Relaxed point defects in CNS2F5 (P-1)

Each is one defect in a periodic cell, named by the atoms that it adds and removes. Nearby atoms may have rearranged, and its site needn't be the most stable one. Unless it was free, the lattice is the bulk crystal's, which may come from another functional.

F in place of one S atom (C8F41N8S15, charge +1), loosely relaxed in r2SCAN+rVV10:
72
Lattice="0.168 -6.2204 -7.6656 -0.0569 8.199 -7.6319 9.5173 -7.0473 0.0457" pbc="T T T"
F 1.202 1.333 -14.723
F 3.149 0.223 -14.578
C 5.482 -1.815 -13.632
S 1.891 0.412 -13.633
S 4.808 -3.075 -13.063
F 7.426 -5.412 -13.004
F 2.579 1.7 -13.01
F 0.652 0.652 -12.649
F 2.603 -0.463 -12.502
F 7.056 -3.771 -10.587
F 2.33 -3.807 -10.538
F 8.943 -4.892 -10.372
F 4.05 2.43 -10.425
F 2.052 3.519 -10.431
F 4.32 -4.857 -10.329
F 2.162 1.347 -9.979
S 0.308 -1.155 -9.853
S 4.849 -0.976 -9.933
F 7.005 -5.853 -9.739
S 3.065 -4.594 -9.355
S 7.755 -4.543 -9.418
S 2.882 2.628 -9.357
C 9.071 -9.429 -9.266
C 4.214 -2.239 -9.324
F 0.27 6.149 -9.277
N 8.632 -2.978 -9.065
C 9.216 -1.985 -9.087
N 8.488 -10.354 -8.716
N 3.745 -3.198 -8.725
N 3.585 3.978 -8.672
F 1.796 -4.405 -8.426
F 6.647 -4.059 -8.431
F 3.627 1.69 -8.333
F 1.649 2.76 -8.347
F 3.777 -5.451 -8.224
F 8.525 -5.177 -8.22
F 5.992 -6.795 -7.043
F 5.85 0.365 -7.001
F 7.828 -0.695 -6.874
F 1.151 0.335 -6.926
F 7.98 -7.814 -6.843
F 3.121 -0.726 -6.787
N 0.985 5.264 -6.673
N 6.056 -9.063 -6.576
N 1.179 -1.93 -6.472
N 5.886 -1.9 -6.547
C 5.334 -2.823 -5.952
C 0.55 4.306 -6.027
S 6.697 -7.669 -5.916
C 0.652 -2.879 -5.913
S 6.564 -0.517 -5.903
S 1.873 -0.553 -5.825
S 4.632 -4.056 -5.37
S 9.475 -11.191 -5.324
F 7.334 -6.324 -5.336
S 9.475 -3.985 -5.309
F 2.549 0.772 -5.254
F 5.443 -7.434 -4.952
F 5.354 -0.262 -4.889
F 7.342 -1.329 -4.757
F 0.649 -0.306 -4.825
F 7.447 -8.466 -4.744
F 2.631 -1.375 -4.68
F 6.942 -4.739 -2.886
F 8.953 -5.749 -2.691
F 7.082 -6.888 -2.312
S 4.847 -2.044 -2.233
F 2.246 0.281 -2.242
S 7.696 -5.533 -1.721
C 4.175 -3.284 -1.628
F 6.413 -5.405 -0.801
F 8.415 -6.407 -0.605

F in place of one S atom (C8F41N8S15, charge -1), loosely relaxed in r2SCAN+rVV10:
72
Lattice="0.168 -6.2204 -7.6656 -0.0569 8.199 -7.6319 9.5173 -7.0473 0.0457" pbc="T T T"
F 1.272 1.251 -14.704
C 5.456 -1.871 -13.567
S 1.974 0.363 -13.584
S 4.855 -3.152 -12.979
F 7.261 -5.357 -12.864
F 2.552 1.71 -12.945
S 9.422 -2.995 -12.648
F 0.698 0.533 -12.644
F 2.719 -0.444 -12.415
F 6.858 -3.797 -10.669
F 8.949 -5.168 -10.601
F 2.285 -3.685 -10.51
F 2.193 3.437 -10.543
F 4.231 -4.816 -10.365
F 4.175 2.38 -10.321
F 2.281 1.274 -10.004
S 9.456 -8.05 -9.869
F 6.914 -5.919 -9.844
S 5.112 -1.061 -9.839
C 9.309 -1.229 -9.564
S 7.746 -4.617 -9.4
S 3.033 -4.524 -9.357
S 2.893 2.595 -9.372
C 8.943 -9.363 -9.275
C 4.352 -2.269 -9.281
N 8.634 -1.887 -8.883
N 8.515 -10.349 -8.671
N 3.74 -3.165 -8.713
N 3.55 3.98 -8.681
F 1.601 2.746 -8.481
F 1.776 -4.321 -8.402
F 6.394 2.776 -8.389
F 3.716 -5.443 -8.263
F 6.426 -4.325 -8.324
F 3.586 1.703 -8.256
F 8.463 -5.673 -8.195
F 1.19 0.162 -7.086
F 5.83 0.361 -6.952
F 6.04 -6.829 -6.944
F 7.969 -7.97 -6.752
F 3.344 -7.915 -6.841
F 3.13 -0.926 -6.791
F 7.846 -0.606 -6.664
N 1.247 5.187 -6.636
N 5.964 -9.086 -6.514
N 5.941 -1.9 -6.478
N 1.138 -2.055 -6.431
C 0.543 4.307 -6.144
C 5.425 -2.862 -5.93
S 1.849 -0.639 -5.897
S 6.697 -7.741 -5.842
C 0.631 -2.954 -5.765
S 6.528 -0.486 -5.8
S 9.195 -3.926 -5.668
S 4.749 -4.124 -5.369
F 2.548 0.716 -5.412
F 7.405 -6.448 -5.231
F 5.455 -7.455 -4.862
F 0.613 -0.271 -4.95
F 5.228 -0.292 -4.878
F 7.393 -8.598 -4.665
F 2.559 -1.37 -4.653
F 7.24 -1.272 -4.599
F 6.948 -4.727 -2.845
F 8.98 -5.701 -2.684
F 0.602 -1.652 -2.7
F 7.132 -6.872 -2.293
F 2.143 0.391 -2.271
S 4.898 -2.047 -2.155
S 7.738 -5.516 -1.688
C 4.174 -3.287 -1.609
F 8.477 -6.398 -0.593
